Relaxed structures: F-43m CdTe(110) on P-4m2 InGaP2(112) [zincblende (110)]

3 cells of CdTe(110) on 2 of InGaP2(112), with [1-1-2] along [11-1]; the film is strained by +0.4% and −0.3% in the plane and +0.2% along its normal. The learned potential PET-MAD placed the film on the substrate, for up to three pairs of terminations. DFT then relaxed up to 6 Å on each side of the interface, with the rest of the substrate held and the rest of the film rigid, and the same atoms of each slab alone.

The interface (30 Cd, 22 Ga, 22 In, 44 P and 30 Te atoms), relaxed in r2SCAN+rVV10:
148
Lattice="0 8.0219 0 -11.2703 0 0 0 0 57.6" pbc="T T F"
P -7.092 1.657 7.043
P -1.456 1.657 7.043
P -7.317 5.893 7.199
P -1.682 5.893 7.199
In -6.013 3.819 7.707
In -0.378 3.819 7.707
Ga -6.036 7.747 7.772
Ga -0.401 7.747 7.772
In -8.452 1.778 9.22
In -2.817 1.778 9.22
Ga -8.462 5.791 9.296
Ga -2.827 5.791 9.296
P -9.868 7.706 9.262
P -4.233 7.706 9.262
P -9.857 3.874 9.44
P -4.222 3.874 9.44
P -7.05 5.732 11.243
P -1.415 5.732 11.243
P -7.087 1.892 11.393
P -1.452 1.892 11.393
Ga -5.654 3.798 11.364
Ga -0.019 3.798 11.364
In -5.652 7.838 11.368
In -0.017 7.838 11.368
Ga -8.453 1.822 13.343
Ga -2.818 1.822 13.343
P -9.861 3.742 13.258
P -4.226 3.742 13.258
In -8.453 5.833 13.343
In -2.818 5.833 13.343
P -9.861 7.925 13.428
P -4.226 7.925 13.428
P -7.044 1.762 15.264
P -1.409 1.762 15.264
In -5.635 3.854 15.348
In 0 3.854 15.348
Ga -5.635 7.865 15.348
Ga 0 7.865 15.348
P -7.044 5.945 15.433
P -1.409 5.945 15.433
P -9.861 7.805 17.269
P -4.226 7.805 17.269
In -8.453 1.875 17.354
In -2.818 1.875 17.354
P -9.861 3.966 17.439
P -4.226 3.966 17.439
Ga -8.453 5.886 17.354
Ga -2.818 5.886 17.354
P -7.044 5.826 19.274
P -1.409 5.826 19.274
P -7.044 1.987 19.444
P -1.409 1.987 19.444
Ga -5.635 3.906 19.359
Ga 0 3.906 19.359
In -5.635 7.917 19.359
In 0 7.917 19.359
P -9.861 3.846 21.279
P -4.226 3.846 21.279
P -9.861 0.007 21.449
P -4.226 0.007 21.449
Ga -8.453 1.927 21.364
Ga -2.818 1.927 21.364
In -8.453 5.938 21.364
In -2.818 5.938 21.364
P -1.406 1.842 23.279
P -7.07 1.869 23.295
Ga -5.643 7.992 23.347
In -11.257 3.926 23.361
In -5.658 3.961 23.37
P -7.029 6.074 23.434
Ga -11.262 7.937 23.397
P -1.409 6.015 23.475
In -2.927 2.006 25.292
P -4.28 7.907 25.258
P -9.726 4.064 25.412
Ga -8.381 5.994 25.373
Ga -2.86 6.03 25.379
P -9.863 7.85 25.367
In -8.394 1.869 25.459
P -4.3 4.099 25.495
Ga -0.282 4.206 26.797
P -1.365 2.254 27.247
P -6.957 5.841 27.296
In -0.15 0.03 27.369
Ga -5.705 3.806 27.426
P -1.616 6.003 27.418
P -6.976 1.839 27.543
In -5.329 7.896 27.588
Te -8.596 6.061 29.163
Cd -3.553 6.64 29.211
Cd -8.248 0.943 29.56
Cd -1.662 2.999 29.694
Te -4.355 3.898 29.763
Te -11.06 0.793 30.09
Te -0.09 4.517 31.72
Cd -8.447 4.768 31.792
Cd -4.689 2.046 31.93
Te -3.655 7.478 31.945
Te -7.474 2.114 31.979
Cd -0.874 7.139 32.088
Te -11.257 0.721 34.191
Cd -8.43 0.72 34.192
Te -3.744 3.395 34.191
Cd -0.917 3.394 34.192
Te -7.501 6.069 34.191
Cd -4.674 6.068 34.192
Te -7.501 2.058 36.503
Cd -4.674 2.057 36.503
Te -11.257 4.732 36.503
Cd -8.43 4.731 36.503
Te -3.744 7.406 36.503
Cd -0.917 7.405 36.503
Te -11.257 0.721 38.814
Cd -8.43 0.72 38.814
Te -3.744 3.395 38.814
Cd -0.917 3.394 38.814
Te -7.501 6.069 38.814
Cd -4.674 6.068 38.814
Te -7.501 2.058 41.125
Cd -4.674 2.057 41.126
Te -11.257 4.732 41.125
Cd -8.43 4.731 41.126
Te -3.744 7.406 41.125
Cd -0.917 7.405 41.126
Te -11.257 0.721 43.437
Cd -8.43 0.72 43.437
Te -3.744 3.395 43.437
Cd -0.917 3.394 43.437
Te -7.501 6.069 43.437
Cd -4.674 6.068 43.437
Te -7.501 2.058 45.748
Cd -4.674 2.057 45.748
Te -11.257 4.732 45.748
Cd -8.43 4.731 45.748
Te -3.744 7.406 45.748
Cd -0.917 7.405 45.748
Te -11.228 0.764 48.012
Te -3.715 3.438 48.012
Te -7.471 6.112 48.012
Cd -8.396 0.774 48.138
Cd -0.882 3.448 48.138
Cd -4.639 6.122 48.138
Cd -4.948 1.671 49.753
Cd -8.705 4.345 49.753
Cd -1.192 7.019 49.753
Te -7.587 1.938 50.558
Te -0.073 4.612 50.558
Te -3.83 7.286 50.558

The strained slab of F-43m CdTe(110) alone (30 Cd and 30 Te atoms), relaxed in r2SCAN+rVV10:
60
Lattice="0 8.0219 0 -11.2703 0 0 0 0 34.56" pbc="T T F"
Te -0.076 0.605 6.691
Te -3.832 3.279 6.691
Te -7.589 5.953 6.691
Cd -8.705 0.339 7.495
Cd -1.192 3.013 7.495
Cd -4.948 5.687 7.495
Cd -4.639 2.121 9.112
Cd -8.396 4.795 9.113
Cd -0.882 7.469 9.113
Te -7.475 2.11 9.238
Te -11.232 4.784 9.238
Te -3.718 7.458 9.238
Te -11.259 0.731 11.503
Cd -8.432 0.73 11.503
Te -3.746 3.405 11.503
Cd -0.919 3.404 11.503
Te -7.503 6.079 11.503
Cd -4.676 6.078 11.503
Te -7.503 2.068 13.814
Cd -4.676 2.067 13.814
Te -11.259 4.742 13.814
Cd -8.432 4.741 13.814
Te -3.746 7.415 13.814
Cd -0.919 7.415 13.814
Te -11.259 0.731 16.125
Cd -8.432 0.73 16.125
Te -3.746 3.405 16.125
Cd -0.919 3.404 16.125
Te -7.503 6.079 16.125
Cd -4.676 6.078 16.125
Te -7.503 2.068 18.436
Cd -4.676 2.067 18.437
Te -11.259 4.742 18.436
Cd -8.432 4.741 18.437
Te -3.746 7.415 18.436
Cd -0.919 7.415 18.437
Te -11.259 0.731 20.748
Cd -8.432 0.73 20.748
Te -3.746 3.405 20.748
Cd -0.919 3.404 20.748
Te -7.503 6.079 20.748
Cd -4.676 6.078 20.748
Te -7.503 2.068 23.059
Cd -4.676 2.067 23.059
Te -11.259 4.742 23.059
Cd -8.432 4.741 23.059
Te -3.746 7.415 23.059
Cd -0.919 7.415 23.059
Te -11.23 0.774 25.323
Te -3.717 3.448 25.323
Te -7.473 6.122 25.323
Cd -8.398 0.784 25.449
Cd -0.884 3.458 25.449
Cd -4.641 6.132 25.449
Cd -4.95 1.68 27.064
Cd -8.707 4.354 27.064
Cd -1.194 7.028 27.064
Te -7.589 1.947 27.869
Te -0.075 4.621 27.869
Te -3.832 7.295 27.869
